Relaxed crystal structures

TiS2 (P-3m1), relaxed in vdW-DF3-opt2:
{"group": "P-3m1", "cell": {"a": 3.383, "c": 5.623}, "sites": [["Ti", "1a", 0, 0, 0], ["S", "2d", "1/3", "2/3", 0.2531]]}

MoS2 (P-3m1), relaxed in vdW-DF3-opt2:
{"group": "P-3m1", "cell": {"a": 3.19, "c": 5.94}, "sites": [["Mo", "1a", 0, 0, 0], ["S", "2d", "1/3", "2/3", 0.2655]]}

WS2 (P-3m1), relaxed in vdW-DF3-opt2:
{"group": "P-3m1", "cell": {"a": 3.198, "c": 6.019}, "sites": [["W", "1a", 0, 0, 0], ["S", "2d", "1/3", "2/3", 0.2617]]}
